Relaxed structures: P4/nmm BiOCl(001) on Pbca PdS2(001)

2 cells of BiOCl(001) on 1 of PdS2(001), with [1-10] along [100]; the film is strained by +1.0% and −0.5% in the plane and −0.1% along its normal. The learned potential PET-MAD placed the film on the substrate, for up to three pairs of terminations. DFT then relaxed up to 6 Å on each side of the interface, with the rest of the substrate held and the rest of the film rigid, and the same atoms of each slab alone.

The interface (12 Bi, 12 Cl, 12 O, 12 Pd and 24 S atoms), relaxed in r2SCAN+rVV10:
72
Lattice="5.4799 0 0 0 5.5589 0 0 0 56" pbc="T T F"
S 3.313 2.149 6.758
S 4.91 4.926 6.758
Pd 5.473 2.764 7.407
Pd 2.749 5.544 7.404
S 0.579 0.596 7.991
S 2.164 3.379 7.99
S 3.317 0.614 10.5
S 4.904 3.392 10.501
Pd 0 0 11.107
Pd 2.74 2.779 11.107
S 0.574 2.168 11.724
S 2.166 4.947 11.724
S 3.314 2.168 14.262
S 4.906 4.947 14.262
Pd 2.74 0 14.879
Pd 0 2.779 14.879
S 0.574 0.612 15.496
S 2.166 3.391 15.496
S 3.314 0.612 18.033
S 4.906 3.391 18.033
Pd 0 0 18.65
Pd 2.74 2.779 18.65
S 0.574 2.168 19.267
S 2.166 4.947 19.267
S 3.314 2.168 21.805
S 4.906 4.947 21.805
Pd 2.741 0.002 22.423
Pd 5.479 2.781 22.423
S 0.576 0.616 23.042
S 2.164 3.395 23.042
S 3.324 0.626 25.55
S 4.899 3.406 25.55
Pd 0.011 0.016 26.147
Pd 2.733 2.796 26.147
S 0.564 2.178 26.792
S 2.179 4.957 26.792
Cl 2.796 2.036 29.36
Cl 5.434 4.815 29.361
Bi 5.479 2.055 30.697
Bi 2.751 4.835 30.698
O 1.375 0.659 31.944
O 4.116 0.658 31.942
O 1.375 3.438 31.944
O 4.115 3.438 31.942
Bi 2.74 2.05 33.193
Bi 0.011 4.829 33.193
Cl 0.006 2.047 34.518
Cl 2.746 4.826 34.518
Cl 2.747 2.048 36.703
Cl 0.007 4.828 36.703
Bi 0.005 2.049 38.03
Bi 2.745 4.828 38.03
O 1.375 0.657 39.285
O 4.116 0.658 39.285
O 1.376 3.438 39.285
O 4.115 3.437 39.285
Bi 2.748 2.049 40.54
Bi 0.008 4.828 40.54
Cl 0.006 2.047 41.866
Cl 2.746 4.826 41.866
Cl 2.747 2.048 44.052
Cl 0.007 4.828 44.052
Bi 0.002 2.054 45.385
Bi 2.742 4.834 45.385
O 1.374 0.661 46.632
O 4.114 0.662 46.63
O 1.374 3.441 46.63
O 4.114 3.441 46.632
Bi 2.745 2.051 47.88
Bi 0.005 4.831 47.88
Cl 0.006 2.05 49.252
Cl 2.746 4.829 49.252

The strained slab of P4/nmm BiOCl(001) alone (12 Bi, 12 Cl and 12 O atoms), relaxed in r2SCAN+rVV10:
36
Lattice="5.4799 0 0 0 5.5589 0 0 0 33.6" pbc="T T F"
Cl 2.748 2.057 6.833
Cl 0.008 4.837 6.836
Bi 0.005 2.058 8.208
Bi 2.744 4.838 8.206
O 1.376 0.667 9.456
O 4.116 0.667 9.456
O 1.375 3.449 9.457
O 4.114 3.446 9.454
Bi 2.744 2.06 10.703
Bi 0.004 4.838 10.701
Cl 0.01 2.053 12.034
Cl 2.75 4.832 12.034
Cl 2.751 2.054 14.219
Cl 0.011 4.833 14.219
Bi 0.01 2.054 15.546
Bi 2.75 4.834 15.546
O 1.38 0.663 16.801
O 4.121 0.664 16.8
O 1.381 3.443 16.8
O 4.12 3.443 16.801
Bi 2.753 2.055 18.056
Bi 0.013 4.834 18.056
Cl 0.01 2.053 19.382
Cl 2.75 4.832 19.382
Cl 2.751 2.054 21.567
Cl 0.011 4.833 21.567
Bi 0.007 2.06 22.901
Bi 2.747 4.84 22.901
O 1.379 0.667 24.148
O 4.118 0.667 24.145
O 1.378 3.447 24.145
O 4.119 3.447 24.148
Bi 2.749 2.057 25.396
Bi 0.009 4.837 25.396
Cl 0.01 2.056 26.767
Cl 2.75 4.835 26.767
